Relaxed crystal structures

SrW4Ge (I4/mmm), relaxed in r2SCAN:
{"group": "I4/mmm", "cell": {"a": 3.234, "c": 43.404}, "sites": [["Sr", "4e", 0, 0, 0.0427], ["W", "4e", 0, 0, 0.126], ["W", "4e", 0, 0, 0.1966], ["W", "4e", 0, 0, 0.2684], ["W", "4e", 0, 0, 0.3404], ["Ge", "4e", 0, 0, 0.4074]]}

SrW4Ge (Pmma), relaxed in r2SCAN:
{"group": "Pmma", "cell": {"a": 4.45, "b": 4.525, "c": 72.415}, "sites": [["Ge", "2e", 0.25, 0, 0.0108], ["Sr", "2f", 0.25, 0.5, 0.9785], ["Sr", "2e", 0.25, 0, 0.0576], ["Ge", "2f", 0.25, 0.5, 0.9317], ["Ge", "2f", 0.25, 0.5, 0.0898], ["Sr", "2e", 0.25, 0, 0.8994], ["Sr", "2f", 0.25, 0.5, 0.1368], ["Ge", "2e", 0.25, 0, 0.8526], ["Ge", "2e", 0.25, 0, 0.169], ["Sr", "2f", 0.25, 0.5, 0.8201], ["Sr", "2e", 0.25, 0, 0.2157], ["Ge", "2f", 0.25, 0.5, 0.7704], ["W", "2f", 0.25, 0.5, 0.2501], ["W", "2e", 0.25, 0, 0.7499], ["W", "2e", 0.25, 0, 0.2702], ["W", "2f", 0.25, 0.5, 0.7293], ["W", "2f", 0.25, 0.5, 0.2926], ["W", "2e", 0.25, 0, 0.7074], ["W", "2e", 0.25, 0, 0.3142], ["W", "2f", 0.25, 0.5, 0.6859], ["W", "2f", 0.25, 0.5, 0.3361], ["W", "2e", 0.25, 0, 0.6639], ["W", "2e", 0.25, 0, 0.3579], ["W", "2f", 0.25, 0.5, 0.6421], ["W", "2f", 0.25, 0.5, 0.3798], ["W", "2e", 0.25, 0, 0.6202], ["W", "2e", 0.25, 0, 0.4017], ["W", "2f", 0.25, 0.5, 0.5983], ["W", "2f", 0.25, 0.5, 0.4235], ["W", "2e", 0.25, 0, 0.5765], ["W", "2e", 0.25, 0, 0.4454], ["W", "2f", 0.25, 0.5, 0.5546], ["W", "2f", 0.25, 0.5, 0.4672], ["W", "2e", 0.25, 0, 0.5328], ["W", "2e", 0.25, 0, 0.4891], ["W", "2f", 0.25, 0.5, 0.5109]]}

SrW4Ge (Pmm2), relaxed in r2SCAN:
{"group": "Pmm2", "cell": {"a": 4.449, "b": 4.521, "c": 79.649}, "sites": [["Ge", "1a", 0, 0, 0.0099], ["Sr", "1d", 0.5, 0.5, 0.0196], ["Sr", "1a", 0, 0, 0.0525], ["Ge", "1d", 0.5, 0.5, 0.0622], ["Ge", "1b", 0, 0.5, 0.0817], ["Sr", "1c", 0.5, 0, 0.0916], ["Sr", "1b", 0, 0.5, 0.1246], ["Ge", "1c", 0.5, 0, 0.1339], ["Ge", "1a", 0, 0, 0.1534], ["Sr", "1d", 0.5, 0.5, 0.1652], ["Sr", "1a", 0, 0, 0.2022], ["Ge", "1d", 0.5, 0.5, 0.2049], ["Sr", "1d", 0.5, 0.5, 0.2442], ["Ge", "1a", 0, 0, 0.2608], ["Ge", "1c", 0.5, 0, 0.9903], ["Sr", "1b", 0, 0.5, 0.9806], ["Sr", "1c", 0.5, 0, 0.9477], ["Ge", "1b", 0, 0.5, 0.938], ["Ge", "1d", 0.5, 0.5, 0.9184], ["Sr", "1a", 0, 0, 0.9086], ["Sr", "1d", 0.5, 0.5, 0.8757], ["Ge", "1a", 0, 0, 0.866], ["Ge", "1c", 0.5, 0, 0.8464], ["Sr", "1b", 0, 0.5, 0.8365], ["Sr", "1c", 0.5, 0, 0.8039], ["Ge", "1b", 0, 0.5, 0.7912], ["W", "1b", 0, 0.5, 0.2782], ["W", "1c", 0.5, 0, 0.2783], ["W", "1a", 0, 0, 0.297], ["W", "1d", 0.5, 0.5, 0.2965], ["W", "1b", 0, 0.5, 0.3169], ["W", "1c", 0.5, 0, 0.3169], ["W", "1a", 0, 0, 0.3365], ["W", "1d", 0.5, 0.5, 0.3365], ["W", "1b", 0, 0.5, 0.3565], ["W", "1c", 0.5, 0, 0.3565], ["W", "1a", 0, 0, 0.3763], ["W", "1d", 0.5, 0.5, 0.3763], ["W", "1b", 0, 0.5, 0.3962], ["W", "1c", 0.5, 0, 0.3962], ["W", "1a", 0, 0, 0.4161], ["W", "1d", 0.5, 0.5, 0.4161], ["W", "1b", 0, 0.5, 0.436], ["W", "1c", 0.5, 0, 0.436], ["W", "1a", 0, 0, 0.4559], ["W", "1d", 0.5, 0.5, 0.4559], ["W", "1b", 0, 0.5, 0.4757], ["W", "1c", 0.5, 0, 0.4757], ["W", "1a", 0, 0, 0.4956], ["W", "1d", 0.5, 0.5, 0.4956], ["W", "1b", 0, 0.5, 0.5155], ["W", "1c", 0.5, 0, 0.5154], ["W", "1a", 0, 0, 0.5354], ["W", "1d", 0.5, 0.5, 0.5354], ["W", "1b", 0, 0.5, 0.5552], ["W", "1c", 0.5, 0, 0.5552], ["W", "1a", 0, 0, 0.5751], ["W", "1d", 0.5, 0.5, 0.5751], ["W", "1b", 0, 0.5, 0.595], ["W", "1c", 0.5, 0, 0.5949], ["W", "1a", 0, 0, 0.6149], ["W", "1d", 0.5, 0.5, 0.6149], ["W", "1b", 0, 0.5, 0.6347], ["W", "1c", 0.5, 0, 0.6347], ["W", "1a", 0, 0, 0.6546], ["W", "1d", 0.5, 0.5, 0.6546], ["W", "1b", 0, 0.5, 0.6745], ["W", "1c", 0.5, 0, 0.6745], ["W", "1a", 0, 0, 0.6943], ["W", "1d", 0.5, 0.5, 0.6944], ["W", "1b", 0, 0.5, 0.7144], ["W", "1c", 0.5, 0, 0.7143], ["W", "1a", 0, 0, 0.734], ["W", "1d", 0.5, 0.5, 0.734], ["W", "1b", 0, 0.5, 0.7539], ["W", "1c", 0.5, 0, 0.7543], ["W", "1a", 0, 0, 0.7726], ["W", "1d", 0.5, 0.5, 0.7726]]}

SrW4Ge (Pmma), relaxed in r2SCAN:
{"group": "Pmma", "cell": {"a": 4.476, "b": 4.512, "c": 74.655}, "sites": [["Ge", "2e", 0.25, 0, 0.0103], ["Sr", "2f", 0.25, 0.5, 0.9791], ["Sr", "2e", 0.25, 0, 0.0559], ["Ge", "2f", 0.25, 0.5, 0.9341], ["Ge", "2f", 0.25, 0.5, 0.0876], ["Sr", "2e", 0.25, 0, 0.9025], ["Sr", "2f", 0.25, 0.5, 0.1332], ["Ge", "2e", 0.25, 0, 0.1644], ["Sr", "2f", 0.25, 0.5, 0.8275], ["Sr", "2e", 0.25, 0, 0.2082], ["Ge", "2f", 0.25, 0.5, 0.2373], ["Ge", "2e", 0.25, 0, 0.7627], ["W", "2e", 0.25, 0, 0.2577], ["W", "2f", 0.25, 0.5, 0.7425], ["W", "2f", 0.25, 0.5, 0.2774], ["W", "2e", 0.25, 0, 0.7226], ["W", "2e", 0.25, 0, 0.2991], ["W", "2f", 0.25, 0.5, 0.701], ["W", "2f", 0.25, 0.5, 0.3198], ["W", "2e", 0.25, 0, 0.6802], ["W", "2e", 0.25, 0, 0.3413], ["W", "2f", 0.25, 0.5, 0.6588], ["W", "2f", 0.25, 0.5, 0.3623], ["W", "2e", 0.25, 0, 0.6377], ["W", "2e", 0.25, 0, 0.3836], ["W", "2f", 0.25, 0.5, 0.6165], ["W", "2f", 0.25, 0.5, 0.4047], ["W", "2e", 0.25, 0, 0.5953], ["W", "2e", 0.25, 0, 0.4259], ["W", "2f", 0.25, 0.5, 0.5741], ["W", "2f", 0.25, 0.5, 0.4471], ["W", "2e", 0.25, 0, 0.5529], ["W", "2e", 0.25, 0, 0.4682], ["W", "2f", 0.25, 0.5, 0.5318], ["W", "2f", 0.25, 0.5, 0.4895], ["W", "2e", 0.25, 0, 0.5106]]}

SrW4Ge (P21/m), relaxed in r2SCAN:
{"group": "P2_1/m", "cell": {"a": 6.299, "b": 4.442, "c": 53.674, "beta": 89.63}, "sites": [["Ge", "2e", 0.8846, 0.75, 0.0058], ["Sr", "2e", 0.3769, 0.75, 0.0293], ["Sr", "2e", 0.9241, 0.25, 0.0517], ["Ge", "2e", 0.4164, 0.25, 0.0751], ["Ge", "2e", 0.1866, 0.75, 0.0869], ["Sr", "2e", 0.6792, 0.75, 0.1104], ["Sr", "2e", 0.2273, 0.25, 0.133], ["Ge", "2e", 0.7204, 0.25, 0.1558], ["Ge", "2e", 0.4939, 0.75, 0.1682], ["Sr", "2e", 0.9821, 0.75, 0.1916], ["Sr", "2e", 0.5082, 0.25, 0.2139], ["Ge", "2e", 1.0157, 0.25, 0.2326], ["W", "2e", 0.2694, 0.25, 0.2703], ["W", "2e", 0.7561, 0.25, 0.2701], ["W", "2e", 0.5127, 0.75, 0.2709], ["W", "2e", 1.0131, 0.75, 0.2662], ["W", "2e", 0.2596, 0.75, 0.3108], ["W", "2e", 0.7615, 0.75, 0.3107], ["W", "2e", 0.5105, 0.25, 0.3119], ["W", "2e", 1.0104, 0.25, 0.3103], ["W", "2e", 0.2581, 0.25, 0.353], ["W", "2e", 0.7583, 0.25, 0.353], ["W", "2e", 0.5081, 0.75, 0.3532], ["W", "2e", 1.0082, 0.75, 0.3527], ["W", "2e", 0.2556, 0.75, 0.3949], ["W", "2e", 0.7561, 0.75, 0.3949], ["W", "2e", 0.5058, 0.25, 0.395], ["W", "2e", 1.0058, 0.25, 0.395], ["W", "2e", 0.2536, 0.25, 0.437], ["W", "2e", 0.7534, 0.25, 0.437], ["W", "2e", 0.5035, 0.75, 0.437], ["W", "2e", 1.0035, 0.75, 0.437], ["W", "2e", 0.2511, 0.75, 0.479], ["W", "2e", 0.7512, 0.75, 0.479], ["W", "2e", 0.5012, 0.25, 0.479], ["W", "2e", 1.0012, 0.25, 0.479]]}

SrW4Ge (P-6m2), relaxed in r2SCAN:
{"group": "P-6m2", "cell": {"a": 5.511, "c": 4.449}, "sites": [["Sr", "1a", 0, 0, 0], ["Ge", "1c", "1/3", "2/3", 0], ["W", "1e", "2/3", "1/3", 0], ["W", "3k", 0.4997, 0.5003, 0.5]]}

SrW4Ge (Amm2), relaxed in r2SCAN:
{"group": "Amm2", "cell": {"a": 4.454, "b": 4.515, "c": 158.627}, "sites": [["Ge", "2a", 0, 0, 0.005], ["Sr", "2b", 0.5, 0, 0.5099], ["Sr", "2a", 0, 0, 0.0264], ["Ge", "2b", 0.5, 0, 0.5313], ["Ge", "2a", 0, 0, 0.5411], ["Sr", "2b", 0.5, 0, 0.0461], ["Sr", "2a", 0, 0, 0.5626], ["Ge", "2b", 0.5, 0, 0.0673], ["Ge", "2a", 0, 0, 0.077], ["Sr", "2b", 0.5, 0, 0.5827], ["Sr", "2a", 0, 0, 0.0991], ["Ge", "2b", 0.5, 0, 0.6037], ["Ge", "2a", 0, 0, 0.6289], ["Sr", "2b", 0.5, 0, 0.1201], ["Ge", "2b", 0.5, 0, 0.9952], ["Sr", "2a", 0, 0, 0.4903], ["Sr", "2b", 0.5, 0, 0.9738], ["Ge", "2a", 0, 0, 0.4689], ["Ge", "2b", 0.5, 0, 0.4592], ["Sr", "2a", 0, 0, 0.9542], ["Sr", "2b", 0.5, 0, 0.4377], ["Ge", "2a", 0, 0, 0.9328], ["Ge", "2b", 0.5, 0, 0.923], ["Sr", "2a", 0, 0, 0.418], ["Sr", "2b", 0.5, 0, 0.9016], ["Ge", "2a", 0, 0, 0.3952], ["W", "2a", 0, 0, 0.1375], ["W", "2b", 0.5, 0, 0.6376], ["W", "2b", 0.5, 0, 0.1468], ["W", "2a", 0, 0, 0.6471], ["W", "2a", 0, 0, 0.157], ["W", "2b", 0.5, 0, 0.657], ["W", "2b", 0.5, 0, 0.1668], ["W", "2a", 0, 0, 0.6669], ["W", "2a", 0, 0, 0.1769], ["W", "2b", 0.5, 0, 0.6769], ["W", "2b", 0.5, 0, 0.1869], ["W", "2a", 0, 0, 0.6869], ["W", "2a", 0, 0, 0.1968], ["W", "2b", 0.5, 0, 0.6968], ["W", "2b", 0.5, 0, 0.2068], ["W", "2a", 0, 0, 0.7068], ["W", "2a", 0, 0, 0.2168], ["W", "2b", 0.5, 0, 0.7168], ["W", "2b", 0.5, 0, 0.2268], ["W", "2a", 0, 0, 0.7268], ["W", "2a", 0, 0, 0.2368], ["W", "2b", 0.5, 0, 0.7368], ["W", "2b", 0.5, 0, 0.2468], ["W", "2a", 0, 0, 0.7468], ["W", "2a", 0, 0, 0.2567], ["W", "2b", 0.5, 0, 0.7567], ["W", "2b", 0.5, 0, 0.2667], ["W", "2a", 0, 0, 0.7667], ["W", "2a", 0, 0, 0.2767], ["W", "2b", 0.5, 0, 0.7767], ["W", "2b", 0.5, 0, 0.2867], ["W", "2a", 0, 0, 0.7867], ["W", "2a", 0, 0, 0.2966], ["W", "2b", 0.5, 0, 0.7966], ["W", "2b", 0.5, 0, 0.3067], ["W", "2a", 0, 0, 0.8067], ["W", "2a", 0, 0, 0.3166], ["W", "2b", 0.5, 0, 0.8166], ["W", "2b", 0.5, 0, 0.3266], ["W", "2a", 0, 0, 0.8266], ["W", "2a", 0, 0, 0.3366], ["W", "2b", 0.5, 0, 0.8366], ["W", "2b", 0.5, 0, 0.3466], ["W", "2a", 0, 0, 0.8466], ["W", "2a", 0, 0, 0.3566], ["W", "2b", 0.5, 0, 0.8566], ["W", "2b", 0.5, 0, 0.3665], ["W", "2a", 0, 0, 0.8665], ["W", "2a", 0, 0, 0.3765], ["W", "2b", 0.5, 0, 0.8767], ["W", "2b", 0.5, 0, 0.3858], ["W", "2a", 0, 0, 0.8858]]}

SrW4Ge (Pmma), relaxed in r2SCAN:
{"group": "Pmma", "cell": {"a": 4.455, "b": 4.52, "c": 48.343}, "sites": [["Sr", "2e", 0.25, 0, 0.0323], ["Sr", "2e", 0.25, 0, 0.795], ["Sr", "2f", 0.25, 0.5, 0.1511], ["Sr", "2f", 0.25, 0.5, 0.9135], ["W", "2e", 0.25, 0, 0.2566], ["W", "2e", 0.25, 0, 0.3202], ["W", "2e", 0.25, 0, 0.3854], ["W", "2e", 0.25, 0, 0.4508], ["W", "2e", 0.25, 0, 0.5163], ["W", "2e", 0.25, 0, 0.5819], ["W", "2e", 0.25, 0, 0.6474], ["W", "2e", 0.25, 0, 0.7133], ["W", "2f", 0.25, 0.5, 0.2875], ["W", "2f", 0.25, 0.5, 0.3526], ["W", "2f", 0.25, 0.5, 0.4182], ["W", "2f", 0.25, 0.5, 0.4837], ["W", "2f", 0.25, 0.5, 0.5492], ["W", "2f", 0.25, 0.5, 0.6146], ["W", "2f", 0.25, 0.5, 0.6798], ["W", "2f", 0.25, 0.5, 0.7434], ["Ge", "2e", 0.25, 0, 0.1025], ["Ge", "2e", 0.25, 0, 0.8653], ["Ge", "2f", 0.25, 0.5, 0.2258], ["Ge", "2f", 0.25, 0.5, 0.9838]]}
